Relaxed structures: monolayer PbI2 on Cr(110)

The learned potential PET-MAD placed the sheet on the contact. DFT then relaxed the sheet and the contact's outer planes.

The sheet on a slab of the contact (Cr80I10Pb5), relaxed in r2SCAN+rVV10:
95
Lattice="0 7.8908 0 -11.3893 -3.9454 0 0 0 28.7834" pbc="T T F"
Cr -9.966 -1.973 7.027
Cr -7.118 -1.973 7.027
Cr -8.542 0 7.027
Cr -5.695 0 7.027
Cr -2.847 0 7.027
Cr 0 0 7.027
Cr -9.966 1.973 7.027
Cr -7.118 1.973 7.027
Cr -4.271 1.973 7.027
Cr -1.424 1.973 7.027
Cr -8.542 3.945 7.027
Cr -5.695 3.945 7.027
Cr -2.847 3.945 7.027
Cr 0 3.945 7.027
Cr -4.271 5.918 7.027
Cr -1.424 5.918 7.027
Cr -8.542 -1.973 8.952
Cr -5.695 -1.973 8.952
Cr -9.966 0 8.952
Cr -7.118 0 8.952
Cr -4.271 0 8.952
Cr -1.424 0 8.952
Cr -8.542 1.973 8.952
Cr -5.695 1.973 8.952
Cr -2.847 1.973 8.952
Cr 0 1.973 8.952
Cr -9.966 3.945 8.952
Cr -7.118 3.945 8.952
Cr -4.271 3.945 8.952
Cr -1.424 3.945 8.952
Cr -2.847 5.918 8.952
Cr 0 5.918 8.952
Cr -9.966 -1.973 10.967
Cr -7.118 -1.973 10.967
Cr -8.542 0 10.967
Cr -5.695 0 10.967
Cr -2.847 0 10.967
Cr 0 0 10.967
Cr -9.966 1.973 10.967
Cr -7.118 1.973 10.967
Cr -4.271 1.973 10.967
Cr -1.424 1.973 10.967
Cr -8.542 3.945 10.967
Cr -5.695 3.945 10.967
Cr -2.847 3.945 10.967
Cr 0 3.945 10.967
Cr -4.271 5.918 10.967
Cr -1.424 5.918 10.967
Cr -8.542 -1.973 12.973
Cr -5.695 -1.973 12.973
Cr -9.966 0 12.973
Cr -7.118 0 12.973
Cr -4.271 0 12.973
Cr -1.424 0 12.973
Cr -8.542 1.973 12.973
Cr -5.695 1.973 12.973
Cr -2.847 1.973 12.973
Cr 0 1.973 12.973
Cr -9.966 3.945 12.973
Cr -7.118 3.945 12.973
Cr -4.271 3.945 12.973
Cr -1.424 3.945 12.973
Cr -2.847 5.918 12.973
Cr 0 5.918 12.973
Cr -9.979 -1.958 14.927
Cr -8.559 -0.027 14.856
Cr -5.677 -0.024 14.856
Cr -2.84 -0.011 14.939
Cr -9.935 1.98 14.885
Cr -4.301 1.978 14.885
Cr -1.471 2.008 14.886
Cr -8.539 3.938 14.897
Cr -5.696 3.94 14.894
Cr -0.007 3.932 14.935
Cr -4.254 5.931 14.925
Cr -1.371 5.956 14.89
Cr -11.357 -3.924 14.963
Cr -7.117 -2.022 15.001
Cr -7.119 1.937 15.005
Cr -2.877 3.967 14.963
I -7.117 -0.067 17.08
I -11.3 1.578 17.186
I -2.918 1.618 17.183
Pb -7.1 3.674 17.199
I -10.527 -2.534 17.457
I -3.693 5.403 17.458
Pb -9.13 3.218 19.534
Pb -5.066 3.254 19.541
Pb -2.218 -0.629 19.707
Pb -0.558 3.293 19.733
I -9.216 0.21 20.647
I -4.946 0.241 20.635
I -7.107 4.292 21.548
I -0.326 0.96 21.709
I -2.468 4.925 21.681

The sheet on a slab of the contact (Cr96I10Pb5), relaxed in r2SCAN+rVV10:
111
Lattice="0 7.8908 0 -11.3893 -3.9454 0 0 0 30.7951" pbc="T T F"
Cr -8.542 -1.973 7.026
Cr -5.695 -1.973 7.026
Cr -9.966 0 7.026
Cr -7.118 0 7.026
Cr -4.271 0 7.026
Cr -1.424 0 7.026
Cr -8.542 1.973 7.026
Cr -5.695 1.973 7.026
Cr -2.847 1.973 7.026
Cr 0 1.973 7.026
Cr -9.966 3.945 7.026
Cr -7.118 3.945 7.026
Cr -4.271 3.945 7.026
Cr -1.424 3.945 7.026
Cr -2.847 5.918 7.026
Cr 0 5.918 7.026
Cr -9.966 -1.973 8.955
Cr -7.118 -1.973 8.955
Cr -8.542 0 8.955
Cr -5.695 0 8.955
Cr -2.847 0 8.955
Cr 0 0 8.955
Cr -9.966 1.973 8.955
Cr -7.118 1.973 8.955
Cr -4.271 1.973 8.955
Cr -1.424 1.973 8.955
Cr -8.542 3.945 8.955
Cr -5.695 3.945 8.955
Cr -2.847 3.945 8.955
Cr 0 3.945 8.955
Cr -4.271 5.918 8.955
Cr -1.424 5.918 8.955
Cr -8.542 -1.973 10.971
Cr -5.695 -1.973 10.971
Cr -9.966 0 10.971
Cr -7.118 0 10.971
Cr -4.271 0 10.971
Cr -1.424 0 10.971
Cr -8.542 1.973 10.971
Cr -5.695 1.973 10.971
Cr -2.847 1.973 10.971
Cr 0 1.973 10.971
Cr -9.966 3.945 10.971
Cr -7.118 3.945 10.971
Cr -4.271 3.945 10.971
Cr -1.424 3.945 10.971
Cr -2.847 5.918 10.971
Cr 0 5.918 10.971
Cr -9.966 -1.973 12.976
Cr -7.118 -1.973 12.976
Cr -8.542 0 12.976
Cr -5.695 0 12.976
Cr -2.847 0 12.976
Cr 0 0 12.976
Cr -9.966 1.973 12.976
Cr -7.118 1.973 12.976
Cr -4.271 1.973 12.976
Cr -1.424 1.973 12.976
Cr -8.542 3.945 12.976
Cr -5.695 3.945 12.976
Cr -2.847 3.945 12.976
Cr 0 3.945 12.976
Cr -4.271 5.918 12.976
Cr -1.424 5.918 12.976
Cr -8.542 -1.973 14.982
Cr -5.695 -1.973 14.982
Cr -9.966 0 14.982
Cr -7.118 0 14.982
Cr -4.271 0 14.982
Cr -1.424 0 14.982
Cr -8.542 1.973 14.982
Cr -5.695 1.973 14.982
Cr -2.847 1.973 14.982
Cr 0 1.973 14.982
Cr -9.966 3.945 14.982
Cr -7.118 3.945 14.982
Cr -4.271 3.945 14.982
Cr -1.424 3.945 14.982
Cr -2.847 5.918 14.982
Cr 0 5.918 14.982
Cr -9.985 -1.998 16.868
Cr -7.1 -1.998 16.868
Cr -11.358 0.007 16.901
Cr -5.725 0.007 16.9
Cr -2.897 0.037 16.9
Cr -0.015 0.015 16.942
Cr -9.964 1.962 16.906
Cr -7.12 1.962 16.904
Cr -5.678 3.96 16.943
Cr -2.797 3.983 16.902
Cr -8.542 -0.03 17.022
Cr -4.303 1.995 16.972
Cr -1.432 1.958 16.951
Cr -8.541 3.895 17.021
Cr -4.264 5.905 16.953
Cr -1.391 5.941 16.974
I -8.543 -2.049 19.093
I -4.343 -0.376 19.2
Pb -8.532 1.712 19.21
I -1.341 3.552 19.201
I -5.125 3.412 19.481
I -0.561 7.337 19.48
Pb -10.559 1.26 21.551
Pb -6.508 1.276 21.561
Pb -1.997 1.32 21.743
Pb -3.672 5.274 21.734
I -10.664 -1.749 22.67
I -6.394 -1.736 22.663
I -8.54 2.33 23.567
I -3.916 2.932 23.705
I -1.761 6.872 23.714
